Relaxed structures from a DFT study of S in place of O at the 180° domain wall on (010) in polar orthorhombic (Pca21) Hf0.5Zr0.5O2

They can include metastable forms and reference structures, such as a clean host or a free molecule. Learned potentials proposed many of the starting structures, and made any amorphous part.

The defect with the wall at one place (Hf28O111SZr28), relaxed in r2SCAN+rVV10:
168
Lattice="5.0629 5.2509 0 -5.0629 5.2509 0 0.001 0.0001 35.2089" pbc="T T T"
O -1.232 1.349 0.241
O -3.782 6.481 0.248
O 1.281 6.481 0.249
O -1.233 6.6 0.241
Hf 0.056 2.784 1.167
Zr -2.477 5.055 1.178
Zr 2.586 5.055 1.178
Hf 0.056 8.034 1.168
O -3.131 3.253 2.117
O 1.932 3.253 2.117
O -0.587 4.545 2.144
O -0.587 9.796 2.144
O -0.586 1.925 2.894
O -3.126 5.884 2.921
O 1.937 5.884 2.921
O -0.585 7.176 2.895
Hf 0.056 0.167 3.865
Hf 0.056 5.418 3.865
Zr -2.475 7.695 3.862
Zr 2.588 7.695 3.862
O -1.21 3.862 4.816
O -3.754 4.004 4.813
O 1.309 4.004 4.813
O -1.21 9.113 4.816
O 1.308 1.382 5.241
O -1.207 6.487 5.238
O 3.856 6.487 5.238
O 1.308 6.633 5.241
Hf 0.046 2.801 6.183
Zr -2.486 5.082 6.194
Zr 2.577 5.082 6.194
Hf 0.046 8.052 6.183
O -3.154 3.28 7.135
O 1.909 3.28 7.136
O -0.606 4.565 7.158
O -0.606 9.816 7.158
O -0.627 1.948 7.908
O -3.164 5.903 7.938
O 1.898 5.903 7.937
O -0.627 7.199 7.908
Hf 0.009 0.196 8.88
Hf 0.009 5.447 8.88
Zr -2.524 7.714 8.879
Zr 2.538 7.713 8.879
O 1.226 3.899 9.808
O -1.291 4.02 9.806
O 3.772 4.02 9.806
O 1.226 9.149 9.808
O 1.252 1.396 10.257
O -1.261 6.526 10.263
O 3.802 6.525 10.263
O 1.253 6.647 10.257
Hf -0.046 2.832 11.178
Zr -2.575 5.099 11.189
Zr 2.488 5.099 11.189
Hf -0.045 8.083 11.18
O -1.93 3.298 12.131
O 3.133 3.3 12.133
O 0.589 4.591 12.161
O 0.587 9.843 12.159
O 0.572 1.966 12.905
O -1.952 5.934 12.931
O 3.111 5.935 12.932
O 0.572 7.218 12.906
Hf -0.086 0.215 13.876
Hf -0.086 5.46 13.878
Zr -2.623 7.745 13.871
Zr 2.446 7.746 13.873
O 1.167 3.899 14.836
O -1.351 4.057 14.83
O 3.712 4.059 14.834
O 1.166 9.161 14.832
O -1.349 1.434 15.25
O -1.35 6.69 15.246
O 1.165 1.277 15.254
O 1.164 6.537 15.25
Hf -0.097 2.842 16.213
Zr -2.62 5.129 16.208
Zr 2.432 5.132 16.21
Hf -0.1 8.108 16.182
O -1.959 3.332 17.164
O 3.127 3.351 17.183
O 0.547 4.614 17.174
O 0.583 9.844 17.209
O 0.558 1.976 17.926
O -1.943 5.991 17.917
O 3.095 5.963 17.931
O 0.556 7.24 17.905
Hf -0.12 0.203 18.91
Hf -0.097 5.515 18.884
Zr -2.609 7.752 18.903
Zr 2.374 7.772 18.882
O 1.168 3.962 19.774
O -1.414 4.122 19.798
O 3.695 4.061 19.92
O 1.128 9.172 19.897
O -1.395 1.447 20.243
O 1.137 1.305 20.266
O 1.156 6.545 20.276
O -1.362 6.697 20.294
Hf -0.176 2.939 20.971
Zr 2.425 5.117 21.291
Zr -2.659 5.154 21.309
Hf -0.073 8.069 21.303
O -2.054 3.315 22.122
O 0.544 4.638 22.13
O 3.163 3.289 22.286
O 0.584 9.822 22.3
O -1.857 5.895 23.035
O 0.62 7.191 23.017
S 0.355 2.115 23.118
O 3.035 5.788 23.092
Zr 2.626 7.646 23.938
Hf 0.063 5.385 23.979
Zr -2.396 7.67 24.064
Hf 0.008 10.465 24.129
O 1.341 3.853 25.012
O -1.212 3.97 24.959
O 1.321 9.024 24.98
O -1.222 9.155 25.045
O -3.73 6.401 25.395
O -1.171 6.547 25.407
O 1.316 6.454 25.359
O 3.84 6.51 25.454
Hf 0.045 2.725 26.315
Zr -2.461 5.011 26.362
Zr 2.544 5.044 26.392
Hf 0.081 7.955 26.379
O -1.801 3.209 27.312
O -1.792 8.472 27.338
O 0.724 9.725 27.345
O 0.689 4.482 27.354
O 0.703 1.858 28.039
O 3.236 5.843 28.129
O -1.803 5.854 28.087
O 0.738 7.091 28.064
Hf 0.035 0.113 29.044
Zr -2.503 7.655 29.04
Hf 0.035 5.361 29.066
Zr 2.58 7.656 29.056
O 1.287 3.808 30.012
O -1.231 3.965 30.011
O 1.288 9.057 30.008
O -1.227 9.215 30.013
O -1.224 1.34 30.437
O -3.781 6.436 30.415
O 1.287 6.442 30.433
O -1.232 6.59 30.424
Hf 0.024 2.756 31.379
Zr -2.513 5.037 31.386
Zr 2.559 5.035 31.385
Hf 0.021 8.007 31.373
O -1.851 3.233 32.33
O -1.853 8.482 32.33
O 0.664 4.523 32.352
O 0.663 9.773 32.352
O 0.675 1.897 33.1
O -1.854 5.86 33.128
O 3.209 5.86 33.13
O 0.67 7.152 33.103
Hf 0.023 0.147 34.073
Hf 0.024 5.399 34.071
Zr -2.506 7.671 34.071
Zr 2.555 7.671 34.07
O -1.204 3.855 35.003
O -3.749 3.973 35.003
O 1.314 3.972 35.002
O -1.204 9.106 35.004

The defect with the wall at one place (Hf28O111SZr28), relaxed in r2SCAN+rVV10:
168
Lattice="5.0629 5.2509 0 -5.0629 5.2509 0 0.001 0.0001 35.2089" pbc="T T T"
O -1.19 1.396 0.207
O -3.74 6.525 0.213
O 1.323 6.525 0.213
O -1.19 6.646 0.207
Hf 0.109 2.832 1.128
Zr -2.426 5.099 1.139
Zr 2.638 5.099 1.139
Hf 0.108 8.082 1.13
O -3.071 3.299 2.083
O 1.992 3.298 2.081
O -0.526 4.591 2.111
O -0.525 9.843 2.109
O -0.509 1.966 2.855
O -3.049 5.934 2.882
O 2.014 5.933 2.881
O -0.51 7.217 2.856
Hf 0.148 0.214 3.826
Zr -2.377 2.493 3.821
Hf 0.148 5.459 3.828
Zr -2.384 7.745 3.823
O -1.105 3.898 4.786
O -3.65 4.058 4.785
O 1.413 4.056 4.78
O -1.104 9.16 4.782
O -1.103 1.276 5.204
O -1.102 6.536 5.2
O -3.651 6.684 5.199
O 1.412 6.689 5.196
Hf 0.162 8.107 6.132
Hf 0.159 2.841 6.163
Zr -2.37 5.131 6.16
Zr 2.682 5.128 6.158
O -3.065 3.35 7.134
O 2.021 3.33 7.114
O -0.485 4.613 7.123
O -0.522 9.843 7.159
O -0.497 1.974 7.875
O -3.034 5.961 7.881
O 2.005 5.989 7.867
O -0.494 7.238 7.855
Hf 0.159 5.514 8.834
Zr -2.313 7.771 8.832
Hf 0.182 0.202 8.86
Zr -2.393 2.5 8.853
O -1.106 3.961 9.723
O 1.476 4.121 9.749
O -1.067 9.171 9.847
O -3.634 4.059 9.87
O -1.075 1.304 10.216
O -1.095 6.543 10.226
O -3.607 6.696 10.192
O 1.424 6.695 10.244
Hf 0.238 2.937 10.922
Zr -2.363 5.115 11.242
Zr 2.721 5.152 11.259
Hf 0.134 8.066 11.253
O 2.116 3.313 12.074
O -0.481 4.638 12.079
O -3.103 3.288 12.236
O -0.522 9.821 12.25
O -2.977 5.788 13.041
O 1.919 5.893 12.986
O -0.559 7.189 12.967
S -0.295 2.116 13.069
Hf -0.001 5.383 13.929
Zr -2.565 7.645 13.889
Zr 2.456 7.668 14.015
Hf -5.011 5.214 14.08
O 1.273 3.969 14.91
O -1.261 9.023 14.931
O -1.28 3.852 14.962
O 1.283 9.155 14.995
O 3.79 6.4 15.346
O -1.255 6.453 15.309
O -3.78 6.51 15.405
O 1.232 6.546 15.357
Hf 0.015 2.724 16.266
Zr -2.482 5.042 16.342
Zr 2.522 5.01 16.313
Hf -0.02 7.954 16.329
O 1.862 3.208 17.263
O -0.627 4.481 17.305
O 1.854 8.472 17.288
O -0.663 9.724 17.295
O -0.641 1.857 17.989
O 1.865 5.854 18.038
O -0.677 7.09 18.015
O -3.174 5.842 18.079
Hf 0.027 0.112 18.994
Hf 0.027 5.36 19.016
Zr -2.518 7.654 19.007
Zr 2.565 7.654 18.991
O -1.225 3.807 19.962
O -3.774 3.964 19.963
O 1.293 3.964 19.961
O -1.226 9.056 19.958
O 1.286 1.339 20.388
O -1.225 6.441 20.383
O 3.843 6.435 20.366
O 1.293 6.589 20.374
Hf 0.038 2.755 21.33
Zr -2.496 5.034 21.335
Zr 2.575 5.036 21.336
Hf 0.042 8.006 21.324
O 1.913 3.232 22.28
O -0.601 4.522 22.302
O 1.915 8.481 22.28
O -0.601 9.772 22.302
O -0.612 1.896 23.05
O -3.146 5.859 23.08
O 1.917 5.86 23.078
O -0.607 7.151 23.054
Hf 0.039 0.147 24.023
Hf 0.039 5.399 24.022
Zr -2.492 7.67 24.02
Zr 2.569 7.67 24.021
O 1.268 3.855 24.953
O -1.251 3.972 24.952
O 3.812 3.972 24.953
O 1.267 9.106 24.954
O 1.294 1.349 25.4
O -1.219 6.48 25.408
O 3.844 6.481 25.407
O 1.295 6.599 25.4
Hf 0.007 2.784 26.326
Zr -2.523 5.055 26.337
Zr 2.539 5.055 26.337
Hf 0.006 8.034 26.327
O -1.87 3.253 27.276
O 0.649 4.545 27.303
O -1.87 8.504 27.276
O 0.649 9.796 27.303
O 0.648 1.925 28.053
O -1.874 5.883 28.081
O 3.189 5.883 28.08
O 0.648 7.176 28.054
Hf 0.007 0.167 29.024
Hf 0.007 5.418 29.024
Zr -2.525 7.695 29.022
Zr 2.538 7.695 29.021
O 1.272 3.862 29.974
O -1.246 4.004 29.972
O 3.817 4.004 29.972
O 1.273 9.113 29.974
O -1.245 1.382 30.4
O -3.793 6.487 30.397
O 1.27 6.487 30.397
O -1.245 6.633 30.4
Hf 0.017 2.801 31.342
Hf 0.017 8.052 31.342
Zr -2.514 5.082 31.353
Zr 2.549 5.082 31.353
O -1.846 3.28 32.294
O -4.394 4.565 32.317
O 0.669 4.565 32.317
O -1.846 8.531 32.294
O 0.69 1.948 33.067
O -1.835 5.903 33.096
O 3.228 5.903 33.097
O 0.69 7.199 33.067
Hf 0.054 0.196 34.039
Hf 0.055 5.447 34.039
Zr -2.475 7.714 34.038
Zr 2.588 7.714 34.038
O -1.163 3.899 34.967
O -3.708 4.02 34.965
O 1.354 4.02 34.965
O -1.163 9.149 34.967

The defect with the wall at one place (Hf28O111SZr28), relaxed in r2SCAN+rVV10:
168
Lattice="5.0629 5.2509 0 -5.0629 5.2509 0 0.001 0.0001 35.2089" pbc="T T T"
O -1.264 1.373 0.225
O -3.813 6.505 0.231
O 1.25 6.505 0.232
O -1.264 6.624 0.225
Hf 0.025 2.808 1.151
Zr -2.508 5.079 1.161
Zr 2.555 5.079 1.161
Hf 0.025 8.059 1.151
O 1.901 3.278 2.101
O -0.618 4.569 2.127
O 1.901 8.529 2.101
O -0.618 9.82 2.128
O -0.617 1.949 2.878
O -3.158 5.908 2.905
O 1.905 5.908 2.905
O -0.617 7.2 2.878
Hf 0.025 0.191 3.849
Hf 0.025 5.442 3.848
Zr -2.506 7.719 3.846
Zr 2.556 7.719 3.846
O -1.241 3.887 4.799
O -3.785 4.029 4.797
O 1.277 4.029 4.796
O -1.241 9.137 4.8
O 1.276 1.406 5.224
O -1.239 6.511 5.222
O 3.825 6.511 5.222
O 1.276 6.657 5.226
Hf 0.014 2.826 6.165
Zr -2.518 5.106 6.177
Zr 2.545 5.106 6.178
Hf 0.014 8.076 6.168
O -3.184 3.304 7.119
O 1.878 3.304 7.117
O -0.637 4.59 7.142
O 4.425 4.589 7.143
O -0.659 1.973 7.891
O -3.199 5.928 7.92
O 1.869 5.926 7.924
O -0.658 7.222 7.891
Hf -0.024 0.224 8.863
Hf -0.021 5.468 8.865
Zr -2.561 7.735 8.862
Zr 2.509 7.739 8.863
O 1.195 3.916 9.79
O -1.322 4.043 9.788
O 3.74 4.043 9.791
O 1.194 9.179 9.788
O 1.221 1.417 10.248
O 3.77 6.547 10.246
O -1.293 6.551 10.242
O 1.22 6.677 10.241
Hf -0.081 8.116 11.145
Hf -0.079 2.85 11.177
Zr -2.6 5.12 11.171
Zr 2.452 5.122 11.173
O -1.976 3.312 12.106
O 3.109 3.331 12.125
O 0.533 4.632 12.117
O 0.567 9.862 12.152
O 0.531 1.992 12.912
O 3.071 5.945 12.916
O -1.967 5.975 12.901
O 0.532 7.257 12.89
Hf -0.097 5.518 13.847
Zr 2.376 7.765 13.847
Hf -0.12 0.206 13.875
Zr -2.607 7.748 13.868
O 1.172 3.968 14.731
O -1.41 4.113 14.753
O 3.699 4.052 14.877
O 1.133 9.178 14.853
O 1.143 1.309 15.233
O 1.161 6.548 15.243
O 3.673 6.69 15.213
O -1.357 6.69 15.261
Hf -0.17 2.938 15.93
Zr 2.429 5.115 16.252
Zr -2.653 5.151 16.269
Hf -0.069 8.069 16.263
O -2.054 3.312 17.08
O 0.544 4.638 17.087
O 3.164 3.288 17.245
O 0.585 9.823 17.259
O -1.858 5.892 17.998
O 0.619 7.191 17.979
S 0.353 2.117 18.081
O 3.035 5.787 18.054
Hf 0.064 5.385 18.939
Zr 2.628 7.645 18.898
Zr -2.395 7.67 19.024
Hf 0.011 10.465 19.09
O -1.211 3.97 19.92
O 1.323 9.023 19.941
O 1.343 3.852 19.973
O -1.221 9.155 20.005
O 1.318 6.453 20.319
O -3.728 6.4 20.355
O -1.17 6.548 20.367
O 3.842 6.51 20.415
Hf 0.047 2.724 21.276
Zr -2.459 5.011 21.323
Hf 0.083 7.954 21.339
Zr 2.545 5.044 21.352
O -1.796 3.21 22.275
O 0.693 4.479 22.317
O -1.787 8.474 22.301
O 0.729 9.723 22.308
O 0.706 1.856 22.997
O -1.801 5.855 23.046
O 0.741 7.089 23.023
O 3.238 5.843 23.088
Hf 0.034 0.112 24.004
Hf 0.034 5.359 24.026
Zr -2.504 7.656 24
Zr 2.579 7.657 24.017
O 1.286 3.803 24.979
O -1.232 3.97 24.979
O 1.287 9.052 24.975
O -1.228 9.22 24.981
O -1.225 1.347 25.394
O -3.782 6.428 25.372
O 1.286 6.435 25.39
O -1.232 6.597 25.38
Hf 0.026 2.751 26.344
Zr 2.561 5.039 26.35
Hf 0.023 8.002 26.338
Zr -2.511 5.04 26.35
O -1.822 3.25 27.315
O 0.696 4.503 27.34
O -1.823 8.499 27.316
O 0.694 9.754 27.34
O 0.694 1.876 28.043
O 0.689 7.131 28.046
O -1.832 5.881 28.069
O 3.23 5.881 28.071
Hf 0.007 0.137 29.037
Hf 0.008 5.389 29.035
Zr -2.525 7.679 29.034
Zr 2.536 7.679 29.032
O 1.258 3.83 29.997
O -1.26 3.991 29.993
O 3.803 3.991 29.994
O 1.258 9.082 29.997
O -1.26 1.363 30.409
O -3.809 6.461 30.409
O 1.254 6.461 30.41
O -1.26 6.614 30.41
Hf -0.009 2.779 31.359
Zr -2.539 5.059 31.369
Zr 2.524 5.059 31.369
Hf -0.009 8.03 31.36
O -1.882 3.255 32.313
O 0.633 4.545 32.337
O -1.882 8.506 32.313
O 0.633 9.796 32.337
O 0.642 1.922 33.084
O -1.884 5.884 33.113
O 3.179 5.884 33.112
O 0.642 7.173 33.085
Hf -0.007 0.172 34.055
Hf -0.007 5.423 34.056
Zr -2.538 7.695 34.054
Zr 2.525 7.695 34.054
O -1.235 3.879 34.987
O -3.78 3.996 34.986
O 1.283 3.996 34.986
O -1.235 9.13 34.987

The defect with the wall at one place (Hf28O111SZr28), relaxed in r2SCAN+rVV10:
168
Lattice="5.0629 5.2509 0 -5.0629 5.2509 0 0.001 0.0001 35.2089" pbc="T T T"
O -1.264 1.373 0.224
O -3.813 6.505 0.231
O 1.25 6.505 0.231
O -1.264 6.624 0.224
Hf 0.025 2.808 1.151
Zr -2.508 5.08 1.162
Zr 2.555 5.08 1.161
Hf 0.025 8.059 1.151
O 1.898 3.279 2.103
O -0.62 4.568 2.13
O 1.898 8.53 2.103
O -0.62 9.819 2.129
O -0.618 1.948 2.877
O -3.159 5.909 2.903
O 1.904 5.909 2.903
O -0.618 7.199 2.876
Hf 0.027 0.191 3.848
Hf 0.027 5.442 3.848
Zr -2.503 7.721 3.846
Zr 2.559 7.721 3.846
O -1.238 3.883 4.805
O -3.783 4.034 4.803
O 1.28 4.034 4.803
O -1.238 9.134 4.805
O 1.278 1.414 5.221
O -1.236 6.505 5.218
O 3.827 6.506 5.219
O 1.278 6.665 5.221
Hf 0.013 2.822 6.169
Zr -2.519 5.111 6.181
Zr 2.545 5.111 6.182
Hf 0.013 8.073 6.172
O 1.852 3.321 7.141
O 1.852 8.573 7.143
O -0.666 4.572 7.168
O 4.399 4.574 7.166
O -0.675 1.956 7.876
O -3.216 5.949 7.902
O 1.849 5.946 7.903
O -0.677 7.205 7.874
Hf -0.007 0.217 8.867
Hf -0.008 5.462 8.867
Zr -2.541 7.746 8.864
Zr 2.53 7.749 8.865
O -1.268 3.902 9.829
O -3.814 4.063 9.823
O 1.247 4.057 9.819
O -1.268 9.161 9.819
O 1.248 1.434 10.239
O -1.266 6.537 10.238
O 3.799 6.532 10.248
O 1.247 6.691 10.232
Hf -0.009 2.845 11.209
Zr -2.541 5.135 11.202
Zr 2.512 5.126 11.193
Hf -0.014 8.108 11.174
O 1.868 3.318 12.13
O 1.834 8.592 12.144
O -0.652 4.623 12.153
O 4.38 4.611 12.181
O -0.681 2.009 12.95
O -3.227 5.948 12.941
O 1.82 5.974 12.911
O -0.681 7.258 12.911
Hf -0.048 0.208 13.905
Hf -0.051 5.527 13.877
Zr 2.434 7.746 13.877
Zr -2.556 7.754 13.885
O 1.188 3.971 14.729
O -1.397 4.111 14.749
O 1.158 9.193 14.849
O 3.725 4.03 14.878
O 1.192 1.454 15.254
O 3.722 6.543 15.261
O -1.313 6.567 15.293
O 1.205 6.672 15.268
Hf -0.164 2.935 15.928
Zr -2.632 5.144 16.268
Zr 2.447 5.093 16.261
Hf -0.055 8.078 16.267
O -2.069 3.295 17.064
O 0.528 4.652 17.067
O 3.149 3.271 17.231
O 0.572 9.839 17.247
O -1.88 5.876 18.018
O 0.594 7.201 18
S 0.328 2.133 18.096
O 3.01 5.773 18.074
Hf 0.063 5.383 18.938
Zr 2.625 7.641 18.903
Zr -2.399 7.663 19.027
Hf 0.011 10.468 19.092
O -1.212 3.969 19.925
O 1.324 9.027 19.939
O 1.344 3.854 19.974
O -1.22 9.15 19.999
O 1.318 6.455 20.324
O -3.728 6.403 20.357
O -1.169 6.544 20.371
O 3.842 6.506 20.421
Hf 0.046 2.726 21.277
Zr -2.46 5.011 21.325
Hf 0.083 7.954 21.338
Zr 2.546 5.041 21.352
O -1.799 3.209 22.276
O 0.692 4.48 22.318
O -1.789 8.472 22.299
O 0.725 9.724 22.306
O 0.704 1.857 22.998
O -1.803 5.854 23.049
O 0.737 7.091 23.025
O 3.235 5.842 23.09
Hf 0.033 0.112 24.004
Hf 0.034 5.36 24.027
Zr -2.505 7.656 24.001
Zr 2.578 7.656 24.018
O 1.285 3.803 24.979
O -1.232 3.97 24.979
O 1.286 9.053 24.975
O -1.229 9.22 24.98
O -1.225 1.347 25.395
O -3.783 6.429 25.372
O 1.285 6.435 25.391
O -1.233 6.597 25.381
Hf 0.026 2.752 26.344
Zr 2.561 5.038 26.35
Hf 0.023 8.002 26.338
Zr -2.512 5.04 26.351
O -1.823 3.25 27.315
O 0.695 4.504 27.34
O -1.824 8.499 27.316
O 0.694 9.754 27.339
O 0.694 1.876 28.043
O 0.688 7.132 28.047
O -1.833 5.881 28.069
O 3.23 5.881 28.071
Hf 0.007 0.137 29.037
Hf 0.007 5.389 29.035
Zr -2.525 7.678 29.034
Zr 2.535 7.679 29.032
O 1.258 3.83 29.997
O -1.261 3.991 29.993
O 3.803 3.991 29.994
O 1.258 9.082 29.997
O -1.26 1.363 30.409
O -3.809 6.461 30.409
O 1.254 6.461 30.41
O -1.261 6.614 30.41
Hf -0.01 2.779 31.359
Zr -2.539 5.059 31.369
Zr 2.523 5.059 31.369
Hf -0.009 8.03 31.36
O -1.882 3.255 32.313
O 0.632 4.545 32.336
O -1.882 8.506 32.313
O 0.632 9.796 32.336
O 0.641 1.922 33.084
O -1.885 5.884 33.112
O 3.178 5.884 33.112
O 0.642 7.173 33.084
Hf -0.007 0.172 34.055
Hf -0.007 5.422 34.056
Zr -2.538 7.695 34.054
Zr 2.525 7.695 34.054
O -1.235 3.879 34.987
O -3.78 3.997 34.986
O 1.283 3.997 34.987
O -1.235 9.13 34.987

The defect with the wall at one place (Hf28O111SZr28), relaxed in r2SCAN+rVV10:
168
Lattice="5.0629 5.2509 0 -5.0629 5.2509 0 0.001 0.0001 35.2089" pbc="T T T"
O -1.217 1.372 0.222
O -3.767 6.501 0.228
O 1.296 6.501 0.228
O -1.217 6.623 0.222
Hf 0.08 2.808 1.145
Hf 0.08 8.059 1.144
Zr -2.454 5.075 1.154
Zr 2.609 5.075 1.154
O -3.099 3.275 2.097
O 1.964 3.275 2.097
O -0.555 4.567 2.125
O -0.555 9.818 2.125
O -0.539 1.943 2.871
O -3.079 5.911 2.896
O 1.984 5.911 2.896
O -0.539 7.194 2.87
Hf 0.119 0.187 3.841
Hf 0.119 5.439 3.841
Zr -2.41 7.721 3.838
Zr 2.652 7.722 3.838
O -1.135 3.88 4.801
O -3.68 4.035 4.797
O 1.382 4.035 4.797
O -1.135 9.13 4.801
O -1.133 1.254 5.213
O -1.133 6.505 5.213
O -3.681 6.663 5.214
O 1.381 6.663 5.214
Hf 0.127 2.823 6.162
Zr -2.406 5.108 6.174
Zr 2.657 5.108 6.174
Hf 0.127 8.074 6.164
O -3.089 3.319 7.138
O 1.974 3.318 7.136
O -0.543 4.572 7.165
O -0.542 9.825 7.163
O -0.537 1.949 7.867
O -3.076 5.952 7.894
O 1.986 5.95 7.893
O -0.538 7.201 7.868
Hf 0.145 0.212 8.859
Zr -2.379 2.499 8.854
Hf 0.145 5.458 8.86
Zr -2.385 7.751 8.856
O -1.105 3.894 9.825
O -3.65 4.067 9.824
O 1.414 4.065 9.819
O -1.104 9.155 9.821
O -1.102 1.274 10.233
O -1.101 6.533 10.23
O -3.651 6.69 10.229
O 1.413 6.695 10.224
Hf 0.159 2.843 11.199
Zr -2.37 5.134 11.196
Zr 2.682 5.131 11.194
Hf 0.162 8.107 11.169
O 2.018 3.333 12.15
O -3.068 3.352 12.169
O -0.489 4.614 12.16
O -0.525 9.844 12.194
O -0.502 1.975 12.907
O -3.04 5.964 12.915
O 1.997 5.993 12.9
O -0.501 7.239 12.89
Hf 0.176 0.204 13.895
Zr -2.398 2.5 13.888
Hf 0.153 5.516 13.87
Zr -2.32 7.772 13.868
O -1.111 3.962 14.757
O 1.47 4.122 14.781
O -3.64 4.058 14.901
O -1.074 9.173 14.88
O -1.081 1.306 15.246
O -3.615 6.696 15.23
O -1.102 6.546 15.263
O 1.418 6.693 15.281
Hf 0.232 2.942 15.958
Zr -2.37 5.112 16.275
Zr 2.718 5.152 16.291
Hf 0.129 8.069 16.285
O 2.108 3.312 17.101
O -0.483 4.645 17.107
O -3.102 3.281 17.262
O -0.515 9.828 17.272
O 1.909 5.876 18.029
O -0.566 7.201 18.012
S -0.328 2.116 18.102
O -2.988 5.784 18.076
Zr -2.582 7.648 18.92
Hf -0.027 5.394 18.965
Zr 2.44 7.642 19.04
Hf -5.006 5.216 19.11
O 1.23 3.843 19.932
O 3.753 3.905 19.939
O -1.318 4 19.959
O 1.228 9.026 20.011
O -1.289 6.489 20.35
O 3.771 6.413 20.399
O -3.806 6.516 20.418
O 1.205 6.521 20.392
Hf -0.047 2.736 21.285
Zr 2.475 5 21.326
Zr -2.55 5.045 21.351
Hf -0.079 7.953 21.354
O -1.91 3.202 22.265
O 0.595 4.486 22.3
O -1.926 8.458 22.281
O 0.59 9.742 22.299
O 0.597 1.877 23.029
O 3.126 5.832 23.079
O -1.893 5.852 23.073
O 0.605 7.119 23.055
Hf -0.054 0.121 24.005
Hf -0.034 5.361 24.028
Zr -2.587 7.652 24.027
Zr 2.493 7.652 24.009
O 1.218 3.809 24.982
O -1.299 3.964 24.974
O 3.762 3.961 24.974
O 1.219 9.061 24.972
O -3.847 6.432 25.38
O 1.22 6.432 25.393
O -1.298 6.591 25.393
O 3.766 6.596 25.392
Hf -0.036 2.748 26.345
Hf -0.03 8 26.337
Zr -2.567 5.038 26.35
Zr 2.503 5.04 26.354
O -1.873 3.249 27.313
O 0.646 4.5 27.339
O -1.871 8.5 27.313
O 0.644 9.752 27.336
O 0.656 1.88 28.044
O 0.654 7.133 28.045
O -1.87 5.874 28.072
O 3.196 5.877 28.072
Hf -0.014 0.137 29.038
Hf -0.016 5.39 29.036
Zr -2.546 7.674 29.034
Zr 2.514 7.674 29.035
O 1.247 3.83 29.994
O -1.272 3.987 29.992
O 3.791 3.987 29.992
O 1.246 9.082 29.995
O -1.271 1.362 30.41
O -3.82 6.457 30.407
O 1.243 6.457 30.407
O -1.271 6.613 30.41
Hf -0.01 2.775 31.358
Zr -2.54 5.059 31.37
Zr 2.522 5.058 31.37
Hf -0.01 8.026 31.359
O -1.871 3.256 32.312
O 0.644 4.54 32.334
O -1.871 8.507 32.312
O 0.644 9.791 32.334
O 0.667 1.922 33.081
O -1.859 5.88 33.11
O 3.204 5.88 33.11
O 0.667 7.173 33.081
Hf 0.028 0.172 34.055
Hf 0.028 5.422 34.055
Zr -2.502 7.69 34.054
Zr 2.561 7.69 34.054
O -1.19 3.875 34.983
O -3.735 3.996 34.981
O 1.328 3.996 34.981
O -1.19 9.126 34.983
